Relaxed point defects in MoTe6O6F30 (P-1)

Each is one defect in a periodic cell, named by the atoms that it adds and removes. Nearby atoms may have rearranged, and its site needn't be the most stable one. Unless it was free, the lattice is the bulk crystal's, which may come from another functional.

Sb in place of one Te atom (F60Mo2O12SbTe11, atomic moments summing to 0.8 μB), loosely relaxed in r2SCAN+rVV10:
86
Lattice="-4.9583 2.9086 7.5256 2.8087 -5.8975 7.3847 9.7891 8.6289 -0.0599" pbc="T T T"
F 4.967 5.302 1.02
F 7.321 6.71 1.676
O 9.528 8.108 1.785
F 2.133 1.385 2.196
F -0.192 2.384 2.987
F 4.613 2.908 2.983
Te 8.181 7.626 3.027
F 6.761 4.339 3.21
F 2.035 3.928 3.404
F 9.13 6.112 3.461
F 4.492 5.329 3.944
F 1.888 -0.952 4.132
F 6.852 7.116 4.187
F -0.772 -0.095 4.445
F 3.968 0.567 4.401
Te 5.43 3.804 4.359
F 6.411 2.293 4.754
F -2.322 2.386 4.902
F 1.59 1.469 4.994
F 9.008 3.778 5.394
F 0.124 3.9 5.442
Te 2.606 0.023 5.515
O 4.093 3.274 5.58
F 1.238 -3.225 5.717
F 6.296 4.708 5.718
F 2.178 5.504 5.746
F 3.602 -1.439 6.007
F 4.566 7.213 6.075
F 8.655 6.185 6.332
F 1.232 -0.535 6.602
F 6.026 -0.075 6.561
F 2.208 8.138 6.673
F 7.082 8.547 6.669
Te 0.865 4.822 6.847
Te 9.715 4.755 6.777
O 3.33 1.058 6.921
F 8.064 1.491 6.89
F -0.677 1.505 7.031
O 4.312 9.68 7.002
O 1.987 3.348 7.232
O 10.877 3.32 7.223
Mo 3.799 2.827 7.399
Mo 4.852 11.397 7.486
O 5.622 2.326 7.578
O -3.13 2.308 7.701
O 3.4 -4.214 7.904
F 8.405 4.107 7.887
F -0.453 4.17 7.948
O 4.275 4.614 7.873
Te 6.73 0.853 7.986
F 5.373 -2.36 8.123
Te -1.985 0.855 8.141
F 0.635 -2.917 8.237
F 6.393 6.174 8.194
F 1.578 5.748 8.272
F -0.942 -0.591 8.565
F 2.936 -1.48 8.689
F 4.045 7.103 8.801
F 5.425 0.21 9.117
F 1.35 0.929 9.099
O 3.53 2.398 9.231
F 6.489 8.828 9.193
Te 5.016 5.617 9.281
Sb 4.043 -2.839 9.353
F 7.475 1.783 9.386
F -1.274 1.809 9.536
F 6.025 4.158 9.792
F 10.03 3.244 9.995
F 1.204 3.354 10.056
F 3.65 5.091 10.402
Te 2.198 1.853 10.452
F 8.45 5.676 10.467
F 0.755 -1.433 10.736
F 5.751 6.567 10.673
F 3.172 0.357 10.888
F -1.559 -0.557 11.489
F 0.877 1.312 11.609
F 5.664 1.844 11.558
F 3.011 2.763 11.827
Te -0.534 -2.029 11.896
F 7.77 3.329 11.876
F 5.401 4.263 12.482
Te 6.385 2.779 12.958
O -1.856 -2.621 13.121
F 0.284 -1.09 13.254
F 2.634 0.379 13.818

One interstitial H atom (F60HMo2O12Te12, charge +1), loosely relaxed in r2SCAN+rVV10:
87
Lattice="-4.9583 2.9086 7.5256 2.8087 -5.8975 7.3847 9.7891 8.6289 -0.0599" pbc="T T T"
Mo -0.004 -0.002 0.012
F 4.978 5.249 1.067
F 7.308 6.728 1.631
O 9.494 8.202 1.778
Te 1.193 2.807 1.868
F 2.215 1.358 2.386
F -0.162 2.279 2.997
F 4.626 2.834 2.978
Te 8.151 7.654 2.989
F 1.934 3.768 3.251
F 6.773 4.32 3.276
F 9.122 6.15 3.414
F 4.443 5.246 3.943
F 1.799 -1.046 4.101
F 6.828 7.098 4.138
F -0.823 -0.078 4.431
Te 5.413 3.747 4.356
F 3.901 0.49 4.45
F 6.425 2.274 4.791
F -2.341 2.379 4.885
F 1.54 1.39 5.062
F 8.884 3.767 5.367
Te 2.512 -0.109 5.492
F 0.217 3.872 5.479
O 4.094 3.21 5.604
F 1.15 -3.261 5.686
F 2.239 5.492 5.71
F 6.19 4.712 5.772
F 3.54 -1.524 6.025
F 4.638 7.254 6.105
F 8.589 6.137 6.35
F 1.184 -0.621 6.641
F 6.022 -0.152 6.603
F 2.281 8.144 6.712
F 7.062 8.619 6.651
Te 9.649 4.694 6.762
Te 0.926 4.871 6.841
O 3.273 0.943 6.944
F 8.051 1.43 6.89
F -0.698 1.592 7.017
H 5.132 4.918 7.035
O 4.365 9.747 7.021
O 10.769 3.228 7.152
O 2.095 3.416 7.282
Mo 3.764 2.616 7.389
O 5.599 2.257 7.554
O -3.144 2.403 7.725
O 4.484 4.712 7.778
O 3.265 -4.113 7.854
F 8.322 4.055 7.868
Te 6.746 0.794 8.009
F -0.356 4.223 7.979
Te -2.019 0.941 8.122
F 0.573 -2.986 8.23
F 5.371 -2.533 8.155
F 1.661 5.823 8.233
F 6.506 6.253 8.307
F -0.953 -0.497 8.533
F 3.022 -1.613 8.762
F 4.131 7.153 8.843
F 5.422 0.155 9.121
F 1.393 0.963 9.128
O 3.575 2.409 9.233
F 6.478 8.892 9.192
F 7.449 1.767 9.393
Te 5.101 5.684 9.351
F -1.277 1.875 9.524
F 6.053 4.185 9.826
F 9.967 3.257 9.981
F 1.259 3.386 10.077
F 3.633 5.054 10.252
F 8.441 5.718 10.442
Te 2.226 1.877 10.495
F 0.794 -1.459 10.73
F 5.732 6.569 10.816
F 3.217 0.386 10.894
F -1.501 -0.514 11.463
F 5.729 1.854 11.619
F 0.911 1.343 11.652
F 3.067 2.796 11.84
Te -0.525 -2.018 11.88
F 7.802 3.37 11.879
F 5.407 4.265 12.489
Te 6.448 2.83 13.002
O -1.865 -2.566 13.097
F 0.322 -1.095 13.238
F 2.677 0.401 13.781

One interstitial H atom (F60HMo2O12Te12, charge -1), loosely relaxed in r2SCAN+rVV10:
87
Lattice="-4.9583 2.9086 7.5256 2.8087 -5.8975 7.3847 9.7891 8.6289 -0.0599" pbc="T T T"
F 4.98 5.255 0.998
F 7.494 6.695 1.665
Te 1.214 2.832 1.858
O -0.181 -0.207 1.979
F 2.23 1.396 2.441
F -0.155 2.4 3.022
F 4.649 2.811 3.011
Te 8.339 7.658 3
F 1.958 3.801 3.245
F 6.767 4.295 3.204
F 9.314 6.175 3.485
F 4.461 5.231 3.844
F 6.962 7.094 4.1
F 1.891 -0.947 4.184
F 3.979 0.552 4.447
Te 5.439 3.769 4.365
F -0.827 -0.035 4.519
F 6.443 2.283 4.796
F -2.34 2.453 4.768
F 1.593 1.455 5.08
F 8.949 3.849 5.347
F 0.051 3.766 5.486
Te 3.544 8.352 5.542
Te 2.624 0.008 5.572
O 4.109 3.247 5.599
F 2.074 5.343 5.619
F 1.228 -3.211 5.725
F 6.288 4.722 5.694
F 3.624 -1.458 6.045
F 4.274 6.617 6.108
F 8.669 6.192 6.362
F 6.04 -0.098 6.545
F 6.946 8.666 6.624
F 1.265 -0.564 6.67
F 2.137 7.937 6.696
Te 0.84 4.734 6.831
Te 9.71 4.731 6.773
F 8.08 1.471 6.899
O 3.369 1.025 6.968
F -0.703 1.509 6.969
O 10.769 3.244 7.157
O 1.998 3.293 7.238
Mo 3.819 2.816 7.43
O 4.457 9.853 7.355
Mo 4.838 11.497 7.446
O 5.644 2.302 7.612
O -3.046 2.512 7.707
O 3.301 -4.05 7.861
F 8.354 4.11 7.86
O 4.284 4.564 7.93
Te 6.749 0.818 7.98
F -0.44 4.114 7.993
Te -2.065 0.968 8.085
F 5.444 -2.513 8.194
F 1.596 5.696 8.211
F 6.366 6.194 8.208
F 0.602 -2.956 8.264
F -1.073 -0.533 8.475
F 3.095 -1.543 8.754
F 4.017 7.089 8.836
F 5.439 0.14 9.083
F 1.34 0.919 9.079
F 6.428 8.941 9.171
O 3.527 2.365 9.255
Te 5.016 5.624 9.315
F 7.503 1.716 9.404
F -1.252 1.818 9.504
F 6.044 4.177 9.803
F 10 3.211 9.952
F 1.205 3.341 10.048
F 8.438 5.887 10.335
F 3.649 5.078 10.419
Te 2.176 1.824 10.452
F 0.743 -1.334 10.735
F 5.741 6.586 10.7
H 8.767 3.416 10.754
F 3.109 0.305 10.892
F 8.1 3.571 11.417
F -1.565 -0.442 11.501
F 5.533 1.614 11.47
F 0.822 1.306 11.585
F 2.962 2.716 11.848
Te -0.573 -1.948 11.864
F 5.267 4.025 12.511
O -1.871 -2.617 13.032
F 0.278 -1.062 13.239
F 2.592 0.283 13.812

One interstitial H atom (F60HMo2O12Te12, atomic moments summing to 0.9 μB), loosely relaxed in r2SCAN+rVV10:
87
Lattice="-4.9583 2.9086 7.5256 2.8087 -5.8975 7.3847 9.7891 8.6289 -0.0599" pbc="T T T"
F 4.963 5.246 1.019
F 7.395 6.637 1.651
O -0.285 -0.352 1.885
Te 1.189 2.783 1.855
F 2.199 1.336 2.398
F -0.182 2.293 2.988
F 4.622 2.846 3.008
Te 8.27 7.561 2.988
F 1.924 3.753 3.239
F 6.755 4.301 3.202
F 9.267 6.091 3.443
F 4.459 5.264 3.918
F 6.936 6.998 4.134
F 1.873 -0.955 4.187
F 3.963 0.551 4.44
Te 5.437 3.773 4.368
F -0.833 -0.102 4.453
F 6.439 2.284 4.787
F -2.34 2.44 4.805
F 1.581 1.454 5.074
F 8.923 3.832 5.33
F 0.137 3.851 5.448
Te 2.611 0.006 5.567
O 4.109 3.24 5.598
F 1.206 -3.234 5.716
F 6.279 4.723 5.706
F 2.179 5.447 5.704
F 3.615 -1.455 6.046
F 4.594 7.118 6.106
F 8.646 6.187 6.352
F 6.032 -0.11 6.56
F 6.986 8.625 6.607
F 1.26 -0.56 6.678
F 2.194 8.092 6.735
Te 9.675 4.719 6.754
Te 0.883 4.787 6.84
F 8.079 1.45 6.915
O 3.356 1.035 6.964
F -0.734 1.531 6.969
O 10.752 3.225 7.13
O 4.37 9.761 7.107
O 2.01 3.326 7.246
Mo 3.823 2.814 7.426
O 5.648 2.298 7.609
O -3.137 2.425 7.698
O 3.264 -4.131 7.846
F 8.335 4.086 7.848
O 4.307 4.59 7.889
Te 6.736 0.808 7.993
F -0.425 4.152 7.961
Te -2.067 0.927 8.084
F 5.384 -2.564 8.158
F 1.607 5.739 8.243
F 6.392 6.194 8.193
F 0.59 -2.998 8.253
F -1.044 -0.545 8.487
F 3.033 -1.626 8.744
F 4.032 7.085 8.812
F 5.423 0.137 9.099
F 1.356 0.935 9.102
F 6.417 8.893 9.149
O 3.544 2.392 9.254
Te 5.035 5.621 9.292
F 7.486 1.708 9.419
F -1.295 1.823 9.493
F 6.064 4.174 9.796
F 9.88 3.122 10.044
F 1.22 3.357 10.07
F 3.674 5.072 10.404
F 8.457 5.812 10.365
Te 2.201 1.846 10.465
F 0.768 -1.364 10.718
F 5.761 6.579 10.68
F 3.163 0.339 10.887
H 8.745 3.247 10.923
F -1.551 -0.463 11.469
F 5.654 1.794 11.55
F 0.872 1.315 11.615
F 8.067 3.493 11.612
F 3.014 2.741 11.849
Te -0.55 -1.955 11.852
F 5.367 4.264 12.49
O -1.877 -2.6 13.028
Te 6.364 2.733 13.007
F 0.281 -1.067 13.235
F 2.641 0.336 13.807
Mo 7.62 5.611 14.796

I in place of one Te atom (F60IMo2O12Te11, charge -1), loosely relaxed in r2SCAN+rVV10:
86
Lattice="-4.9583 2.9086 7.5256 2.8087 -5.8975 7.3847 9.7891 8.6289 -0.0599" pbc="T T T"
F 5.035 5.353 1.082
F 7.359 6.699 1.627
O 9.511 8.268 1.723
F 2.308 1.515 2.459
Te 8.231 7.665 2.937
F -0.061 2.512 3.075
F 4.668 2.855 3.053
F 2.02 3.85 3.339
F 6.771 4.334 3.279
F 9.228 6.174 3.362
F 4.461 5.275 3.963
F 6.948 7.084 4.124
F 1.934 -1.005 4.241
F -0.748 -0.058 4.38
Te 5.442 3.793 4.425
F 3.999 0.522 4.521
F -2.267 2.338 4.729
F 6.44 2.3 4.845
F 1.597 1.414 5.106
F 8.845 3.81 5.293
F 0.136 3.868 5.472
F 1.182 -3.337 5.612
Te 2.627 -0.021 5.625
O 4.093 3.239 5.625
F 6.256 4.736 5.783
F 2.182 5.444 5.76
F 4.515 7.123 6.074
F 3.634 -1.47 6.151
F 8.711 6.148 6.356
F 2.168 8.097 6.642
F 7.042 8.57 6.59
F 1.271 -0.595 6.724
F 6.032 -0.072 6.667
Te 9.691 4.63 6.713
F 8.067 1.502 6.892
Te 0.87 4.79 6.877
O 3.348 1.042 7.01
F -0.706 1.516 7.001
O 10.66 3.062 7.036
O 4.317 9.63 6.954
O 1.987 3.32 7.278
O 3.095 -4.243 7.359
Mo 3.81 2.821 7.463
O 5.633 2.338 7.637
O -3.13 2.381 7.67
F 8.329 4.09 7.832
O 4.263 4.608 7.9
Te 6.781 0.891 8.05
F -0.453 4.153 7.981
Te -2.073 0.9 8.074
F 0.701 -3.095 8.18
F 6.363 6.203 8.17
F 1.584 5.728 8.295
F 5.714 -2.229 8.4
F -1.031 -0.556 8.501
F 4.01 7.099 8.812
F 3.241 -1.181 8.984
F 6.41 8.846 9.129
I 4.115 -2.867 9.242
F 5.508 0.287 9.232
F 1.367 0.922 9.185
O 3.525 2.412 9.298
Te 5.019 5.641 9.288
F 7.552 1.853 9.406
F -1.324 1.793 9.505
F 6.046 4.189 9.769
F 9.979 3.233 9.963
F 1.18 3.36 10.085
F 8.5 5.676 10.25
F 3.661 5.095 10.408
Te 2.189 1.88 10.526
F 0.731 -1.422 10.697
F 5.756 6.592 10.671
F 3.186 0.429 11.04
F -1.592 -0.622 11.446
F 5.635 1.776 11.591
F 0.862 1.341 11.676
Te -0.574 -2.125 11.793
F 7.753 3.165 11.79
F 2.962 2.845 11.884
F 5.378 4.183 12.382
O 7.913 5.72 12.807
Te 6.393 2.748 12.969
F 0.235 -1.212 13.195
F 2.638 0.347 13.848
Mo 7.621 5.632 14.748

I in place of one Te atom (F120IMo4O24Te23, charge +1), relaxed in r2SCAN+rVV10:
172
Lattice="-9.7891 -8.6289 0.0599 -3.9472 11.6261 7.5661 -11.5867 5.9861 -7.2843" pbc="T T T"
F -18.805 0.763 -6.422
F -16.404 2.633 -6.188
F -14.035 4.1 -5.596
O -11.861 5.567 -5.462
I -20.192 0.139 -5.431
F -17.741 -3.697 -5.229
F -16.7 5 -5.185
F -19.147 -1.242 -4.865
F -15.215 -2.212 -4.665
F -14.177 6.521 -4.631
F -12.756 -0.463 -4.349
F -11.7 8.279 -4.309
F -16.773 0.251 -4.221
Te -13.206 5.011 -4.222
F -10.667 1.044 -4.087
F -19.479 1.086 -4.055
F -14.636 1.706 -4.011
F -13.614 10.406 -3.962
F -12.215 3.52 -3.824
F -21.006 3.591 -3.724
F -8.142 2.563 -3.367
F -16.933 2.645 -3.273
F -15.535 -4.26 -3.114
F -14.525 4.466 -3.075
F -9.707 5.04 -3.109
F -18.486 5.114 -3.005
F -13.396 -2.807 -2.898
Te -7.162 1.063 -2.95
F -12.375 5.929 -2.868
F -17.415 -2.095 -2.784
Te -15.943 1.153 -2.844
F -21.165 5.995 -2.755
Te -14.94 9.862 -2.804
F -16.397 6.62 -2.734
F -14.948 -0.348 -2.461
F -13.93 8.366 -2.422
F -11.014 -1.268 -2.275
F -9.993 7.44 -2.249
F -18.782 7.528 -2.13
F -12.437 1.169 -1.898
F -11.419 9.876 -1.863
Te -9.989 -2.71 -1.761
O -8.492 0.511 -1.726
Te -8.976 5.99 -1.711
F -11.382 -5.963 -1.618
O -17.28 0.6 -1.632
F -6.309 1.984 -1.596
F -10.388 2.754 -1.59
Te -17.762 6.079 -1.619
O -16.267 9.311 -1.587
F -15.098 2.085 -1.497
F -19.173 2.832 -1.501
F -14.088 10.791 -1.458
F -18.159 11.548 -1.458
F -8.997 -4.179 -1.247
F -7.985 4.522 -1.23
F -16.767 4.614 -1.128
F -15.777 13.279 -1.127
F -3.959 3.466 -1
F -12.739 3.543 -0.904
F -11.732 12.25 -0.865
F -11.342 -3.284 -0.653
F -6.555 -2.838 -0.737
F -15.346 -2.753 -0.649
Te -2.92 2.019 -0.581
F -10.349 5.435 -0.626
F -14.331 5.963 -0.596
Te -11.704 2.085 -0.483
F -19.126 5.521 -0.519
F -23.135 6.069 -0.487
O -9.255 -1.69 -0.354
F -4.512 -1.264 -0.41
Te -10.693 10.796 -0.442
F -13.306 -1.183 -0.317
O -8.248 7.025 -0.319
F -12.296 7.531 -0.267
Te -19.467 10.873 -0.342
O -1.773 0.546 -0.162
O -17.028 7.111 -0.217
F -21.094 7.636 -0.168
O -16.044 15.746 -0.196
O -10.597 0.606 -0.08
O -9.586 9.32 -0.043
Mo -8.783 0.098 0.099
Mo -7.769 8.806 0.144
O -18.37 9.4 0.063
Mo -16.544 8.882 0.248
Mo -15.588 17.44 0.248
O -6.959 -0.424 0.284
O -15.744 -0.342 0.378
O -14.731 8.371 0.424
O -9.3 -6.745 0.494
F -4.224 1.357 0.524
O -23.543 8.46 0.525
F -13.033 1.445 0.613
O -8.3 1.867 0.565
F -12.026 10.157 0.648
Te -5.854 -1.892 0.682
O -17.081 1.954 0.662
O -16.073 10.667 0.7
Te -14.638 -1.822 0.775
F -2.199 2.935 0.845
Te -13.625 6.893 0.831
F -20.814 10.253 0.753
F -10.998 3.013 0.945
F -6.204 3.455 0.865
Te -22.402 6.982 0.936
F -14.982 3.547 0.97
F -9.983 11.733 0.976
F -13.982 12.265 0.998
F -18.767 11.815 1.078
F -13.598 -3.277 1.194
F -12.59 5.436 1.253
F -11.58 14.158 1.289
F -9.547 -4.344 1.468
F -8.563 4.362 1.473
F -17.343 4.454 1.576
F -16.332 13.164 1.6
F -7.164 -2.585 1.79
F -11.242 -1.815 1.798
F -6.163 6.137 1.823
F -10.238 6.897 1.834
O -9.063 -0.335 1.931
F -14.94 6.226 1.94
F -19.016 6.993 1.943
Te -7.567 2.9 1.968
O -8.056 8.377 1.97
F -13.937 14.957 1.979
Te -16.35 2.988 2.061
O -16.833 8.465 2.073
Te -15.339 11.695 2.102
F -13.904 -0.905 2.192
F -12.892 7.812 2.244
F -6.547 1.45 2.477
F -15.331 1.536 2.58
F -14.314 10.252 2.616
F -11.396 0.612 2.765
F -10.383 9.325 2.798
Te -10.393 -0.886 3.148
F -8.932 2.357 3.081
F -4.157 2.972 3.098
F -7.918 11.071 3.122
Te -9.391 7.822 3.186
F -11.93 11.786 3.243
F -12.958 3.063 3.252
Te -18.164 7.915 3.296
F -6.841 3.865 3.352
F -10.803 4.525 3.435
F -15.622 3.941 3.455
F -9.792 13.239 3.459
F -8.413 6.323 3.607
F -17.185 6.415 3.717
F -4.325 5.378 4.05
F -13.109 5.472 4.194
F -5.93 7.78 4.242
F -11.709 -1.439 4.306
F -10.704 7.274 4.35
F -14.659 7.935 4.432
F -13.614 0.683 4.647
Te -12.113 3.985 4.593
F -8.566 8.722 4.563
F -12.569 9.443 4.691
F -11.139 2.477 4.999
F -10.111 11.19 5.01
F -6.185 10.212 5.195
F -8.628 3.976 5.532
Te -5.21 8.717 5.634
F -7.574 12.689 5.589
O -13.445 3.424 5.849
F -11.28 4.901 5.958
F -8.921 6.346 6.53
F -6.544 8.199 6.772

I in place of one Te atom (F120IMo4O24Te23, atomic moments summing to 0.9 μB), loosely relaxed in r2SCAN+rVV10:
172
Lattice="-9.7891 -8.6289 0.0599 -3.9472 11.6261 7.5661 -11.5867 5.9861 -7.2843" pbc="T T T"
F -18.761 0.771 -6.475
F -16.398 2.632 -6.184
F -14.036 4.087 -5.584
I -20.171 0.17 -5.378
O -11.863 5.581 -5.441
F -17.713 -3.724 -5.226
F -16.699 5.006 -5.186
F -19.111 -1.311 -4.857
F -15.207 -2.211 -4.661
F -14.197 6.51 -4.616
F -12.749 -0.461 -4.346
F -11.768 8.253 -4.271
F -16.755 0.248 -4.222
Te -13.194 5.012 -4.229
F -10.661 1.044 -4.079
F -19.423 1.139 -3.954
F -14.623 1.702 -4.005
F -13.62 10.418 -3.963
F -12.215 3.513 -3.812
F -20.996 3.605 -3.713
F -8.144 2.566 -3.367
F -16.918 2.653 -3.268
F -15.525 -4.258 -3.111
F -14.512 4.459 -3.074
F -9.698 5.028 -3.1
F -18.481 5.12 -3.004
F -13.391 -2.805 -2.896
Te -7.163 1.068 -2.95
F -17.4 -2.095 -2.775
Te -15.939 1.155 -2.847
F -12.381 5.913 -2.848
F -21.158 6.006 -2.757
Te -14.939 9.873 -2.805
F -16.393 6.625 -2.734
F -14.942 -0.345 -2.453
F -13.942 8.373 -2.41
F -11.006 -1.275 -2.273
F -9.993 7.44 -2.235
F -18.777 7.533 -2.131
F -12.431 1.167 -1.896
F -11.424 9.878 -1.855
Te -9.985 -2.722 -1.76
O -8.493 0.513 -1.728
Te -8.972 5.993 -1.716
F -11.395 -5.978 -1.627
O -17.271 0.601 -1.629
F -6.316 1.991 -1.597
F -10.382 2.754 -1.591
Te -17.756 6.085 -1.619
O -16.268 9.318 -1.585
F -15.094 2.08 -1.493
F -19.163 2.835 -1.496
F -14.088 10.796 -1.454
F -18.152 11.555 -1.452
F -8.988 -4.185 -1.265
F -7.977 4.529 -1.225
F -16.762 4.619 -1.129
F -15.76 13.332 -1.1
F -3.953 3.443 -0.991
F -12.733 3.541 -0.9
F -11.725 12.254 -0.863
F -11.346 -3.283 -0.66
F -6.556 -2.828 -0.739
F -15.337 -2.743 -0.637
Te -2.919 1.982 -0.577
F -10.335 5.434 -0.618
F -14.332 5.969 -0.597
Te -11.696 2.085 -0.483
F -19.118 5.523 -0.52
F -23.114 6.055 -0.493
O -9.252 -1.688 -0.36
F -4.517 -1.261 -0.414
Te -10.689 10.799 -0.443
F -13.297 -1.174 -0.312
O -8.241 7.028 -0.319
F -12.293 7.538 -0.269
Te -19.467 10.887 -0.344
O -1.832 0.498 -0.17
O -17.024 7.115 -0.217
F -21.072 7.625 -0.17
O -16.025 15.824 -0.187
O -10.592 0.607 -0.079
O -9.583 9.322 -0.04
Mo -8.775 0.091 0.101
O -18.363 9.41 0.065
Mo -17.553 0.179 0.203
Mo -16.547 8.893 0.246
O -6.957 -0.423 0.282
Mo -15.539 17.596 0.284
O -9.348 -6.831 0.428
O -15.735 -0.335 0.381
O -14.729 8.377 0.423
F -4.257 1.358 0.522
O -23.507 8.467 0.53
F -13.029 1.447 0.611
O -8.298 1.87 0.562
Te -5.846 -1.895 0.684
O -17.079 1.959 0.66
F -12.018 10.163 0.654
O -16.069 10.672 0.704
Te -14.628 -1.812 0.786
F -2.209 2.921 0.845
Te -13.623 6.9 0.828
F -20.799 10.254 0.754
F -10.989 3.016 0.941
F -6.204 3.464 0.865
Te -22.403 6.989 0.928
F -14.986 3.554 0.96
F -9.978 11.734 0.976
F -13.973 12.266 1.002
F -18.761 11.82 1.08
F -13.59 -3.267 1.201
F -12.587 5.444 1.243
F -21.366 5.531 1.341
F -9.583 -4.285 1.444
F -8.562 4.367 1.473
F -17.342 4.456 1.569
F -16.33 13.17 1.611
F -7.159 -2.566 1.797
F -11.237 -1.807 1.8
F -6.151 6.151 1.837
F -10.226 6.906 1.835
O -9.06 -0.333 1.93
F -14.939 6.232 1.935
F -19.004 6.992 1.943
Te -7.567 2.902 1.963
O -8.05 8.385 1.971
F -13.925 14.95 1.982
Te -16.346 2.992 2.062
O -16.828 8.47 2.074
Te -15.335 11.706 2.102
F -13.891 -0.89 2.196
F -12.889 7.818 2.24
F -6.546 1.454 2.476
F -15.326 1.543 2.57
F -14.313 10.258 2.615
F -11.387 0.616 2.759
F -10.378 9.328 2.796
F -8.929 2.361 3.079
F -4.167 2.981 3.104
F -7.923 11.078 3.113
Te -10.39 -0.882 3.153
F -12.942 3.062 3.19
Te -9.382 7.827 3.191
F -11.929 11.788 3.243
F -6.841 3.867 3.348
Te -18.157 7.915 3.297
F -15.623 3.955 3.446
F -10.818 4.516 3.425
F -9.795 13.242 3.458
F -8.401 6.33 3.609
F -17.177 6.417 3.714
F -4.329 5.385 4.058
F -13.109 5.463 4.162
F -11.706 -1.434 4.309
F -10.697 7.28 4.348
F -5.896 7.845 4.309
F -14.658 7.937 4.424
F -13.598 0.719 4.632
Te -12.135 3.958 4.579
F -8.566 8.736 4.565
F -12.57 9.444 4.689
F -11.124 2.464 4.962
F -10.114 11.193 5.007
F -6.194 10.258 5.181
F -8.616 3.983 5.529
F -7.609 12.698 5.575
Te -5.169 8.813 5.695
O -13.461 3.38 5.778
F -11.285 4.882 5.933
F -8.916 6.358 6.523
F -6.532 8.246 6.793

I in place of one Te atom (F60IMo2O12Te11, charge +1), loosely relaxed in HSE06:
86
Lattice="-4.9583 2.9086 7.5256 2.8087 -5.8975 7.3847 9.7891 8.6289 -0.0599" pbc="T T T"
F 4.964 5.283 1.029
F 7.335 6.748 1.633
O 9.495 8.213 1.74
I 1.188 2.776 1.799
F 2.228 1.41 2.362
F -0.1 2.294 2.97
F 4.613 2.892 3.034
Te 8.17 7.664 2.987
F 1.891 3.726 3.158
F 6.744 4.339 3.231
F 9.161 6.184 3.39
F 4.462 5.276 3.978
F 6.867 7.12 4.144
F 1.892 -0.932 4.198
F -0.794 -0.044 4.392
F 3.959 0.559 4.441
Te 5.447 3.789 4.396
F 6.44 2.298 4.776
F -2.35 2.403 4.902
F 1.592 1.469 5.037
F 8.995 3.799 5.367
F 0.188 3.891 5.436
Te 2.615 0.037 5.572
O 4.13 3.248 5.624
F 1.22 -3.219 5.715
F 6.3 4.717 5.731
F 2.214 5.472 5.722
F 3.603 -1.422 6.075
F 4.595 7.239 6.057
F 8.656 6.19 6.335
F 6.037 -0.106 6.587
F 7.018 8.629 6.644
F 1.257 -0.525 6.666
F 2.249 8.129 6.671
Te 0.92 4.807 6.845
Te 9.7 4.753 6.754
F 8.063 1.47 6.91
O 3.338 1.068 6.954
F -0.752 1.57 7.016
O 4.313 9.705 6.972
O 2.03 3.35 7.238
O 10.854 3.3 7.162
Mo 3.829 2.829 7.431
Mo 4.773 11.369 7.429
O 5.618 2.289 7.613
O -3.204 2.378 7.716
O 3.311 -4.032 7.843
F 8.402 4.094 7.855
F -0.414 4.182 7.933
O 4.312 4.575 7.907
Te 6.737 0.833 7.997
Te -2.054 0.921 8.119
F 0.616 -2.951 8.232
F 5.368 -2.508 8.191
F 6.386 6.184 8.196
F 1.621 5.747 8.252
F -1.015 -0.52 8.536
F 3.052 -1.641 8.789
F 4.04 7.074 8.792
F 5.435 0.15 9.103
F 1.342 0.921 9.116
O 3.512 2.391 9.228
F 6.427 8.888 9.161
Te 5.033 5.621 9.292
F 7.466 1.745 9.406
F -1.346 1.869 9.51
F 6.058 4.186 9.807
F 10 3.264 9.975
F 1.2 3.339 10.07
F 3.681 5.087 10.407
Te 2.193 1.848 10.453
F 8.419 5.71 10.509
F 0.77 -1.474 10.731
F 5.749 6.588 10.669
F 3.167 0.349 10.859
F -1.512 -0.515 11.492
F 5.665 1.814 11.537
F 0.893 1.299 11.616
F 3.019 2.741 11.819
Te -0.531 -1.999 11.905
F 7.758 3.342 11.874
F 5.401 4.234 12.479
Te 6.38 2.753 12.917
O -1.839 -2.549 13.159
F 0.321 -1.08 13.243
F 2.686 0.353 13.815
